Relaxed surfaces of TlZrF7 (P21/c)

Miller indices refer to the conventional cell with roughly a = 8.9 Å, b = 5.6 Å, c = 12.1 Å, beta = 117.7°. A slab's termination, or an adsorbate's site, needn't be the most stable one. Unless it was free, the lattice is the bulk crystal's, which may come from another functional.

A (100) slab (28 F, 4 Tl and 4 Zr atoms), relaxed in r2SCAN:
36
Lattice="5.5688 0 0 0 12.0625 0 0 0 23.2946" pbc="T T F"
F 1.29 5.42 7.398
F 1.495 11.451 7.398
F 5.376 3.997 9.32
Zr 1.364 5.357 9.286
F 2.977 10.028 9.32
Zr 1.421 11.389 9.286
F 5.496 0.739 9.389
F 2.677 3.806 9.357
F 2.857 6.77 9.389
F 0.107 9.837 9.357
F 2.736 0.92 9.496
F 0.049 6.951 9.496
Tl 4.233 2.345 10.324
Tl 4.12 8.376 10.324
F 0.651 2.509 11.368
F 1.291 5.236 11.365
F 2.133 8.54 11.368
F 1.493 11.267 11.365
F 4.076 0.796 11.929
F 3.436 3.522 11.927
F 4.278 6.827 11.929
F 4.917 9.554 11.927
Tl 1.449 3.687 12.971
Tl 1.336 9.718 12.971
F 5.52 5.111 13.798
F 2.833 11.143 13.798
F 5.462 2.226 13.937
F 2.712 5.292 13.905
F 2.892 8.257 13.937
F 0.073 11.323 13.905
Zr 4.148 0.674 14.008
F 2.592 2.035 13.974
Zr 4.205 6.705 14.008
F 0.193 8.066 13.974
F 4.074 0.611 15.897
F 4.279 6.642 15.897

A (100) slab with CO added as an adsorbate (1 C, 28 F, 1 O, 4 Tl and 4 Zr atoms), relaxed in r2SCAN with the first 22 atoms held:
38
Lattice="5.5688 0 0 0 12.0625 0 0 0 23.2946" pbc="T T F"
F 1.29 5.42 6.148
F 1.495 11.451 6.148
Zr 1.364 5.357 8.036
Zr 1.421 11.389 8.036
F 5.496 0.739 8.139
F 2.677 3.806 8.107
F 5.376 3.997 8.07
F 2.857 6.77 8.139
F 0.107 9.837 8.107
F 2.977 10.028 8.07
F 2.736 0.92 8.246
F 0.049 6.951 8.246
Tl 4.233 2.345 9.074
Tl 4.12 8.376 9.074
F 0.651 2.509 10.118
F 1.291 5.236 10.115
F 2.133 8.54 10.118
F 1.493 11.267 10.115
F 4.076 0.796 10.679
F 3.436 3.522 10.677
F 4.278 6.827 10.679
F 4.917 9.554 10.677
Tl 1.442 3.688 11.742
Tl 1.329 9.713 11.714
F 5.446 5.153 12.5
F 2.504 1.846 12.604
F 2.666 5.438 12.564
F 2.843 11.067 12.572
Zr 4.127 0.614 12.738
F 5.363 2.205 12.673
Zr 4.196 6.757 12.749
F 2.886 8.312 12.708
F 0.077 11.288 12.691
F 0.187 8.107 12.769
C 1.429 3.697 14.263
F 4.028 0.689 14.639
F 4.251 6.558 14.644
O 1.366 3.677 15.381
